Relaxed structures: P63/mmc NiAs(10-11) on R-3m NaScO2(0001)

4 cells of NiAs(10-11) on 10 of NaScO2(0001), with [2-1-1-3] along [1-210]; the film is strained by +3.2% and −1.3% in the plane and −0.7% along its normal. The learned potential PET-MAD placed the film on the substrate, for up to three pairs of terminations. DFT then relaxed up to 6 Å on each side of the interface, with the rest of the substrate held and the rest of the film rigid, and the same atoms of each slab alone.

The interface (40 As, 40 Na, 40 Ni, 80 O and 40 Sc atoms), relaxed in r2SCAN+rVV10:
240
Lattice="-6.31 0 0 1.5775 -13.6615 0 0 0 48" pbc="T T F"
Na -3.209 -12.785 6.99
Na -4.786 -10.053 6.99
Na -0.054 -7.321 6.99
Na -1.631 -4.588 6.99
Na -3.209 -1.856 6.99
O -3.195 -10.953 8.292
O -4.773 -8.221 8.292
O -0.04 -5.489 8.292
O -1.618 -2.757 8.292
O -3.195 -0.024 8.292
O -4.701 -13.644 8.389
O 0.031 -10.911 8.389
O -1.546 -8.179 8.389
O -3.123 -5.447 8.389
O -4.701 -2.714 8.389
Sc -1.555 -11.827 9.354
Sc -3.132 -9.094 9.354
Sc -4.71 -6.362 9.354
Sc 0.023 -3.63 9.354
Sc -1.555 -0.897 9.354
Sc -4.748 -11.847 9.478
Sc -0.015 -9.115 9.478
Sc -1.593 -6.383 9.478
Sc -3.17 -3.65 9.478
Sc -4.748 -0.918 9.478
O -0.02 -12.763 10.515
O -3.135 -12.741 10.54
O -4.713 -10.008 10.54
O -1.597 -10.031 10.515
O -3.175 -7.299 10.515
O 0.02 -7.276 10.54
O -4.752 -4.566 10.515
O -1.558 -4.544 10.54
O -3.135 -1.811 10.54
O -0.02 -1.834 10.515
Na -1.569 -13.659 12.065
Na -3.146 -10.926 12.065
Na -0.008 -10.935 12.084
Na -4.724 -8.194 12.065
Na -1.586 -8.202 12.084
Na -3.163 -5.47 12.084
Na 0.009 -5.462 12.065
Na -4.741 -2.738 12.084
Na -1.569 -2.729 12.065
Na -0.008 -0.005 12.084
O -4.733 -11.84 13.652
O -1.578 -11.84 13.652
O -3.155 -9.108 13.652
O 0 -9.108 13.652
O -4.732 -6.375 13.652
O -1.577 -6.375 13.652
O -3.155 -3.643 13.652
O 0 -3.643 13.652
O -4.732 -0.911 13.652
O -1.577 -0.911 13.652
Sc -3.155 -12.751 14.762
Sc 0 -12.751 14.762
Sc -4.733 -10.018 14.762
Sc -1.577 -10.018 14.762
Sc -3.155 -7.286 14.762
Sc 0 -7.286 14.762
Sc -4.732 -4.554 14.762
Sc -1.577 -4.554 14.762
Sc -3.155 -1.822 14.762
Sc 0 -1.822 14.762
O -3.155 -10.929 15.872
O 0 -10.929 15.872
O -4.732 -8.197 15.872
O -1.577 -8.197 15.872
O -3.155 -5.465 15.872
O 0 -5.465 15.872
O -4.732 -2.732 15.872
O -1.577 -2.732 15.872
O -3.155 0 15.872
O 0 0 15.872
Na -4.733 -11.84 17.439
Na -1.578 -11.84 17.439
Na -3.155 -9.108 17.439
Na 0 -9.108 17.439
Na -4.732 -6.375 17.439
Na -1.577 -6.375 17.439
Na -3.155 -3.643 17.439
Na 0 -3.643 17.439
Na -4.732 -0.911 17.439
Na -1.577 -0.911 17.439
O -3.155 -12.751 19.006
O 0 -12.751 19.006
O -4.733 -10.018 19.006
O -1.577 -10.018 19.006
O -3.155 -7.286 19.006
O 0 -7.286 19.006
O -4.732 -4.554 19.006
O -1.577 -4.554 19.006
O -3.155 -1.822 19.006
O 0 -1.822 19.006
Sc -3.155 -10.929 20.116
Sc 0 -10.929 20.116
Sc -4.732 -8.197 20.116
Sc -1.577 -8.197 20.116
Sc -3.155 -5.465 20.116
Sc 0 -5.465 20.116
Sc -4.732 -2.732 20.116
Sc -1.577 -2.732 20.116
Sc -3.155 0 20.116
Sc 0 0 20.116
O -4.733 -11.84 21.226
O -1.578 -11.84 21.226
O -3.155 -9.108 21.226
O 0 -9.108 21.226
O -4.732 -6.375 21.226
O -1.577 -6.375 21.226
O -3.155 -3.643 21.226
O 0 -3.643 21.226
O -4.732 -0.911 21.226
O -1.577 -0.911 21.226
Na -3.138 -12.758 22.771
Na -0.024 -12.747 22.761
Na -4.736 -9.984 22.788
Na -1.576 -10.003 22.808
Na -3.155 -7.287 22.819
Na -0.004 -7.283 22.828
Na -4.73 -4.559 22.821
Na -1.587 -4.559 22.822
Na -3.168 -1.837 22.807
Na 0.001 -1.831 22.785
O -4.732 -13.651 24.29
O -1.597 -13.645 24.336
O -3.137 -10.897 24.348
O -0.026 -10.892 24.356
O -4.737 -8.193 24.408
O -1.572 -8.209 24.429
O 0.015 -5.464 24.425
O -3.179 -5.444 24.444
O -4.724 -2.775 24.407
O -1.604 -2.762 24.366
Sc -4.736 -11.832 25.323
Sc -1.572 -0.878 25.41
Sc -1.585 -11.868 25.465
Sc -3.16 -9.111 25.521
Sc 0.011 -9.106 25.542
Sc -4.727 -6.393 25.512
Sc -1.613 -6.395 25.541
Sc -3.153 -3.624 25.549
Sc -0.023 -3.618 25.471
Sc -4.772 -0.922 25.496
O -3.185 -12.737 26.495
O -0.003 -12.743 26.492
O -4.728 -10.038 26.539
O -3.182 -7.313 26.536
O -3.129 -1.773 26.536
O -0.043 -1.806 26.461
O 0.037 -7.289 26.588
O -1.566 -4.517 26.575
O -1.561 -10.067 26.707
O -4.777 -4.502 26.846
Na -1.53 -2.624 27.893
Na -3.28 -0.011 27.931
Na -4.756 -11.836 27.96
Na -4.629 -8.208 27.997
Na -0.286 -5.629 28
Ni -1.509 -10.372 28.538
Ni -4.578 -3.999 28.696
As -3.113 -10.025 30.147
As 0.022 -9.469 30.127
As -1.747 -6.582 30.146
As -3.631 -2.406 30.122
As -4.413 -13.62 30.193
As -0.996 -12.107 30.209
As -0.159 -3.378 30.229
As -4.559 -5.653 30.388
Ni -2.467 -4.362 30.623
Ni -1.484 -1.495 30.639
Ni 1.195 -11.422 30.689
Ni -3.635 -7.757 30.652
Ni 0.276 -7.395 30.934
Ni -3.728 -0.286 30.888
Ni -1.686 -8.722 31.748
Ni -2.832 -11.748 31.779
Ni -0.359 -5.148 31.767
Ni -5.586 -1.72 31.8
Ni -3.324 -2.466 32.584
As -4.888 -11.406 32.933
As -3.682 -8.02 32.899
As -2.405 -4.597 32.894
As -1.321 -1.165 32.888
Ni -0.768 -12.68 33.03
Ni 0.475 -9.198 33.026
Ni -4.591 -5.792 32.984
As -0.501 -7.037 33.206
As -5.548 -3.599 33.227
As -4.442 -0.177 33.202
As -1.622 -10.45 33.289
Ni 1.329 -13.235 34.381
Ni -3.791 -9.838 34.403
Ni -2.601 -6.447 34.37
Ni -1.469 -2.985 34.391
As -0.746 -12.656 35.444
As 0.437 -9.241 35.444
As -4.69 -5.825 35.444
As -3.507 -2.41 35.444
Ni -1.713 -10.469 35.66
Ni -0.529 -7.053 35.66
Ni -5.656 -3.638 35.66
Ni -4.473 -0.222 35.66
As -3.863 -11.698 35.874
As -2.68 -8.282 35.874
As -1.497 -4.867 35.874
As -0.314 -1.451 35.874
Ni 0.354 -11.097 36.905
Ni -4.773 -7.682 36.905
Ni -3.59 -4.266 36.905
Ni -2.407 -0.851 36.905
As -1.715 -10.486 38.124
As -0.532 -7.071 38.124
As -5.659 -3.656 38.124
As -4.476 -0.24 38.124
Ni -3.914 -11.711 38.284
Ni -2.731 -8.295 38.284
Ni -1.548 -4.88 38.284
Ni -0.365 -1.465 38.284
As 0.223 -12.935 38.398
As -4.904 -9.52 38.398
As -3.721 -6.105 38.398
As -2.538 -2.689 38.398
Ni -1.811 -12.346 39.614
Ni -0.628 -8.93 39.614
Ni 0.555 -5.515 39.614
Ni -4.572 -2.1 39.614
Ni 0.383 -13.002 40.649
Ni -4.744 -9.587 40.649
Ni -3.561 -6.171 40.649
Ni -2.378 -2.756 40.649
As -3.943 -11.765 40.709
As -2.76 -8.349 40.709
As -1.577 -4.934 40.709
As -0.394 -1.518 40.709
As -0.479 -10.829 41.1
As 0.705 -7.414 41.1
As -4.422 -3.998 41.1
As -3.239 -0.583 41.1

The strained slab of P63/mmc NiAs(10-11) alone (40 As and 40 Ni atoms), relaxed in r2SCAN+rVV10:
80
Lattice="-6.31 0 0 1.5775 -13.6615 0 0 0 25.6" pbc="T T F"
As -0.522 -12.691 7.309
As -4.463 -5.861 7.308
As -3.327 -2.43 7.349
As 0.615 -9.26 7.35
As -3.951 -13.609 7.554
As -2.755 -10.204 7.567
As -1.586 -6.779 7.553
As -0.387 -3.372 7.567
Ni -4.787 -11.445 7.846
Ni -3.609 -8.055 7.85
Ni -2.419 -4.613 7.845
Ni -1.242 -1.223 7.85
Ni 0.543 -7.33 8.649
Ni -3.402 -0.501 8.649
Ni -0.655 -10.787 8.653
Ni -4.597 -3.957 8.653
Ni -2.91 -11.932 9.282
Ni -1.705 -8.517 9.26
Ni -0.544 -5.1 9.281
Ni -5.649 -1.687 9.261
As 1.264 -11.363 10.161
As -3.85 -7.95 10.161
As -2.68 -4.533 10.161
As -1.484 -1.119 10.161
Ni -0.854 -12.613 10.54
Ni 0.335 -9.195 10.529
Ni -4.798 -5.782 10.541
Ni -3.609 -2.364 10.529
As -1.81 -10.4 10.707
As -0.623 -6.989 10.707
As -5.754 -3.57 10.707
As -4.566 -0.159 10.707
Ni 1.252 -13.201 11.763
Ni -3.878 -9.784 11.766
Ni -2.691 -6.37 11.763
Ni -1.512 -2.954 11.766
As -0.818 -12.617 12.882
As 0.365 -9.201 12.882
As -4.762 -5.786 12.882
As -3.579 -2.371 12.882
Ni -1.784 -10.429 13.098
Ni -0.601 -7.014 13.098
Ni -5.728 -3.598 13.098
Ni -4.545 -0.183 13.098
As -3.935 -11.658 13.312
As -2.752 -8.243 13.312
As -1.569 -4.827 13.312
As -0.386 -1.412 13.312
Ni 0.282 -11.058 14.343
Ni -4.845 -7.642 14.343
Ni -3.662 -4.227 14.343
Ni -2.479 -0.812 14.343
As -1.787 -10.447 15.562
As -0.604 -7.032 15.562
As -5.731 -3.616 15.562
As -4.548 -0.201 15.562
Ni -3.986 -11.671 15.722
Ni -2.803 -8.256 15.722
Ni -1.62 -4.84 15.722
Ni -0.437 -1.425 15.722
As 0.151 -12.896 15.835
As -4.976 -9.481 15.835
As -3.793 -6.065 15.835
As -2.61 -2.65 15.835
Ni -1.883 -12.306 17.052
Ni -0.7 -8.891 17.052
Ni 0.483 -5.476 17.052
Ni -4.644 -2.06 17.052
Ni 0.311 -12.963 18.086
As -4.015 -11.725 18.146
Ni -4.816 -9.547 18.086
As -2.832 -8.31 18.146
Ni -3.633 -6.132 18.086
As -1.649 -4.895 18.146
Ni -2.45 -2.717 18.086
As -0.466 -1.479 18.146
As -0.551 -10.79 18.538
As 0.633 -7.374 18.538
As -4.494 -3.959 18.538
As -3.311 -0.543 18.538

The interface (40 As, 40 Na, 40 Ni, 80 O and 40 Sc atoms), relaxed in r2SCAN+rVV10:
240
Lattice="-6.31 0 0 1.5775 -13.6615 0 0 0 48" pbc="T T F"
Na -3.209 -12.785 6.628
Na -4.786 -10.053 6.628
Na -0.054 -7.321 6.628
Na -1.631 -4.588 6.628
Na -3.209 -1.856 6.628
O -3.195 -10.953 7.931
O -4.773 -8.221 7.931
O -0.04 -5.489 7.931
O -1.618 -2.757 7.931
O -3.195 -0.024 7.931
O -4.701 -13.644 8.028
O 0.031 -10.911 8.028
O -1.546 -8.179 8.028
O -3.123 -5.447 8.028
O -4.701 -2.714 8.028
Sc -1.555 -11.827 8.992
Sc -3.132 -9.094 8.992
Sc -4.71 -6.362 8.992
Sc 0.023 -3.63 8.992
Sc -1.555 -0.897 8.992
Sc -4.748 -11.847 9.116
Sc -0.015 -9.115 9.116
Sc -1.593 -6.383 9.116
Sc -3.17 -3.65 9.116
Sc -4.748 -0.918 9.116
O -0.02 -12.763 10.154
O -3.135 -12.741 10.178
O -4.713 -10.008 10.178
O -1.597 -10.031 10.154
O -3.175 -7.299 10.154
O 0.02 -7.276 10.178
O -4.752 -4.566 10.154
O -1.558 -4.544 10.178
O -3.135 -1.811 10.178
O -0.02 -1.834 10.154
Na -1.569 -13.659 11.704
Na -3.146 -10.926 11.704
Na -0.008 -10.935 11.722
Na -4.724 -8.194 11.704
Na -1.586 -8.202 11.722
Na -3.163 -5.47 11.722
Na 0.009 -5.462 11.704
Na -4.741 -2.738 11.722
Na -1.569 -2.729 11.704
Na -0.008 -0.005 11.722
O -4.733 -11.84 13.291
O -1.578 -11.84 13.291
O -3.155 -9.108 13.291
O 0 -9.108 13.291
O -4.732 -6.375 13.291
O -1.577 -6.375 13.291
O -3.155 -3.643 13.291
O 0 -3.643 13.291
O -4.732 -0.911 13.291
O -1.577 -0.911 13.291
Sc -3.155 -12.751 14.4
Sc 0 -12.751 14.4
Sc -4.733 -10.018 14.4
Sc -1.577 -10.018 14.4
Sc -3.155 -7.286 14.4
Sc 0 -7.286 14.4
Sc -4.732 -4.554 14.4
Sc -1.577 -4.554 14.4
Sc -3.155 -1.822 14.4
Sc 0 -1.822 14.4
O -3.155 -10.929 15.511
O 0 -10.929 15.511
O -4.732 -8.197 15.511
O -1.577 -8.197 15.511
O -3.155 -5.465 15.511
O 0 -5.465 15.511
O -4.732 -2.732 15.511
O -1.577 -2.732 15.511
O -3.155 0 15.511
O 0 0 15.511
Na -4.733 -11.84 17.077
Na -1.578 -11.84 17.077
Na -3.155 -9.108 17.077
Na 0 -9.108 17.077
Na -4.732 -6.375 17.077
Na -1.577 -6.375 17.077
Na -3.155 -3.643 17.077
Na 0 -3.643 17.077
Na -4.732 -0.911 17.077
Na -1.577 -0.911 17.077
O -3.155 -12.751 18.644
O 0 -12.751 18.644
O -4.733 -10.018 18.644
O -1.577 -10.018 18.644
O -3.155 -7.286 18.644
O 0 -7.286 18.644
O -4.732 -4.554 18.644
O -1.577 -4.554 18.644
O -3.155 -1.822 18.644
O 0 -1.822 18.644
Sc -3.155 -10.929 19.754
Sc 0 -10.929 19.754
Sc -4.732 -8.197 19.754
Sc -1.577 -8.197 19.754
Sc -3.155 -5.465 19.754
Sc 0 -5.465 19.754
Sc -4.732 -2.732 19.754
Sc -1.577 -2.732 19.754
Sc -3.155 0 19.754
Sc 0 0 19.754
O -4.733 -11.84 20.864
O -1.578 -11.84 20.864
O -3.155 -9.108 20.864
O 0 -9.108 20.864
O -4.732 -6.375 20.864
O -1.577 -6.375 20.864
O -3.155 -3.643 20.864
O 0 -3.643 20.864
O -4.732 -0.911 20.864
O -1.577 -0.911 20.864
Na -3.17 -12.754 22.449
Na 0.009 -12.742 22.437
Na -1.566 -10.011 22.437
Na -3.142 -7.279 22.436
Na -4.719 -4.546 22.436
Na -3.166 -1.83 22.448
Na 0.008 -1.816 22.432
Na -4.749 -10.025 22.453
Na -0.012 -7.294 22.45
Na -1.59 -4.561 22.45
O -4.718 -13.647 24.019
O -3.182 -10.939 23.985
O 0.015 -10.914 24.029
O -4.755 -8.21 23.983
O -1.555 -8.185 24.024
O -3.13 -5.451 24.021
O -0.021 -5.476 23.982
O -4.712 -2.719 24.017
O -1.598 -2.744 23.983
O -3.18 -0.009 23.982
Sc -1.577 -11.83 25.069
Sc -3.148 -9.103 25.061
Sc -4.724 -6.37 25.058
Sc 0.009 -3.638 25.062
Sc -1.573 -0.907 25.063
Sc -4.762 -11.852 25.201
Sc -0.025 -9.118 25.204
Sc -1.597 -6.386 25.194
Sc -3.174 -3.657 25.201
Sc -4.761 -0.925 25.172
O -0.055 -12.779 26.137
O -1.624 -10.039 26.145
O -3.194 -7.306 26.123
O -4.772 -4.576 26.131
O -0.037 -1.842 26.131
O -3.127 -12.719 26.221
O -4.687 -9.99 26.233
O 0.048 -7.26 26.226
O -1.527 -4.525 26.233
O -3.112 -1.802 26.219
Na -3.1 -10.874 27.629
Na -4.648 -8.152 27.6
Na 0.073 -5.438 27.591
Na -1.482 -2.686 27.62
Na -3.183 -0.002 27.555
As 0.626 -9.795 30.002
As -3.35 -2.943 30.017
As -0.438 -13.21 30.119
As -4.462 -6.349 30.051
As -3.38 -12.273 30.394
As -2.175 -8.864 30.368
As -1.03 -5.442 30.421
As 0.205 -1.999 30.367
Ni -1.392 -11.039 30.52
Ni -0.208 -7.61 30.506
Ni -5.359 -4.184 30.524
Ni -4.137 -0.754 30.553
Ni 0.854 -11.685 31.496
Ni -4.29 -8.285 31.481
Ni -3.12 -4.873 31.491
Ni -1.928 -1.479 31.52
As -0.015 -7.727 32.742
Ni -3.364 -12.365 32.828
As -1.199 -11.139 32.756
Ni -2.19 -8.946 32.812
Ni -1.017 -5.535 32.842
As -5.151 -4.311 32.758
Ni 0.185 -2.112 32.812
As -3.947 -0.9 32.778
As 0.758 -13.571 33.006
As -4.369 -10.15 32.999
As -3.194 -6.748 33.005
As -2.012 -3.334 33.006
Ni -1.32 -12.977 34.236
Ni -0.141 -9.56 34.23
Ni -5.266 -6.154 34.227
Ni -4.091 -2.739 34.238
As -3.423 -12.379 35.276
As -2.24 -8.963 35.276
As -1.057 -5.548 35.276
As 0.126 -2.133 35.276
Ni 0.737 -13.607 35.492
Ni -4.39 -10.191 35.492
Ni -3.207 -6.776 35.492
Ni -2.024 -3.36 35.492
As -0.23 -11.42 35.705
As -5.357 -8.005 35.705
As -4.174 -4.589 35.705
As -2.991 -1.174 35.705
Ni -2.329 -10.807 36.803
Ni -1.146 -7.391 36.803
Ni 0.037 -3.976 36.803
Ni -5.09 -0.561 36.803
As 0.72 -13.615 37.922
As -4.407 -10.199 37.922
As -3.224 -6.784 37.922
As -2.041 -3.369 37.922
Ni -0.251 -11.414 38.1
Ni -5.378 -7.999 38.1
Ni -4.194 -4.584 38.1
Ni -3.011 -1.168 38.1
As -2.463 -12.647 38.259
As -1.28 -9.231 38.259
As -0.097 -5.816 38.259
As -5.224 -2.401 38.259
Ni -4.495 -12.068 39.444
Ni -3.312 -8.653 39.444
Ni -2.129 -5.237 39.444
Ni -0.946 -1.822 39.444
As -0.342 -11.456 40.486
As 0.842 -8.04 40.486
As -4.285 -4.625 40.486
As -3.102 -1.21 40.486
Ni -2.381 -12.68 40.588
Ni -1.198 -9.265 40.588
Ni -0.015 -5.849 40.588
Ni -5.142 -2.434 40.588
As -3.116 -10.541 41.12
As -1.932 -7.126 41.12
As -0.749 -3.71 41.12
As -5.876 -0.295 41.12
Ni -0.107 -13.44 41.455
Ni 1.076 -10.024 41.455
Ni -4.051 -6.609 41.455
Ni -2.868 -3.193 41.455

The strained slab of P63/mmc NiAs(10-11) alone (40 As and 40 Ni atoms), relaxed in r2SCAN+rVV10:
80
Lattice="-6.31 0 0 1.5775 -13.6615 0 0 0 25.6" pbc="T T F"
As -0.523 -13.195 7.075
As 0.66 -9.779 7.075
As -4.467 -6.364 7.075
As -3.283 -2.949 7.075
As -3.365 -12.259 7.457
As -2.181 -8.844 7.457
As -0.998 -5.428 7.457
As 0.185 -2.013 7.457
Ni -1.387 -11.016 7.563
Ni -0.204 -7.601 7.563
Ni -5.33 -4.185 7.563
Ni -4.147 -0.77 7.563
Ni 0.837 -11.697 8.528
Ni -4.29 -8.282 8.528
Ni -3.107 -4.866 8.528
Ni -1.924 -1.451 8.528
As -1.212 -11.121 9.796
As -0.029 -7.706 9.796
As -5.156 -4.291 9.796
As -3.973 -0.875 9.796
Ni -3.384 -12.344 9.888
Ni -2.201 -8.928 9.888
Ni -1.018 -5.513 9.888
Ni 0.166 -2.098 9.888
As 0.74 -13.558 10.046
As -4.387 -10.142 10.046
As -3.204 -6.727 10.046
As -2.021 -3.312 10.046
Ni -1.326 -12.957 11.279
Ni -0.143 -9.542 11.279
Ni -5.269 -6.126 11.279
Ni -4.086 -2.711 11.279
As -3.43 -12.353 12.324
As -2.247 -8.938 12.324
As -1.064 -5.523 12.324
As 0.119 -2.107 12.324
Ni 0.73 -13.581 12.54
Ni -4.397 -10.166 12.54
Ni -3.214 -6.75 12.54
Ni -2.031 -3.335 12.54
As -0.237 -11.395 12.754
As -5.364 -7.979 12.754
As -4.181 -4.564 12.754
As -2.998 -1.149 12.754
Ni -2.336 -10.781 13.851
Ni -1.153 -7.366 13.851
Ni 0.03 -3.951 13.851
Ni -5.097 -0.535 13.851
As 0.713 -13.589 14.97
As -4.414 -10.174 14.97
As -3.231 -6.759 14.97
As -2.048 -3.343 14.97
Ni -0.258 -11.389 15.149
Ni -5.385 -7.973 15.149
Ni -4.201 -4.558 15.149
Ni -3.018 -1.143 15.149
As -2.47 -12.621 15.307
As -1.287 -9.206 15.307
As -0.104 -5.79 15.307
As -5.231 -2.375 15.307
Ni -4.502 -12.043 16.492
Ni -3.319 -8.627 16.492
Ni -2.136 -5.212 16.492
Ni -0.953 -1.797 16.492
As -0.349 -11.43 17.534
As 0.835 -8.015 17.534
As -4.292 -4.599 17.534
As -3.109 -1.184 17.534
Ni -2.388 -12.655 17.637
Ni -1.205 -9.239 17.637
Ni -0.022 -5.824 17.637
Ni -5.149 -2.409 17.637
As -3.123 -10.516 18.169
As -1.939 -7.1 18.169
As -0.756 -3.685 18.169
As -5.883 -0.269 18.169
Ni -0.114 -13.414 18.503
Ni 1.069 -9.999 18.503
Ni -4.058 -6.583 18.503
Ni -2.875 -3.168 18.503
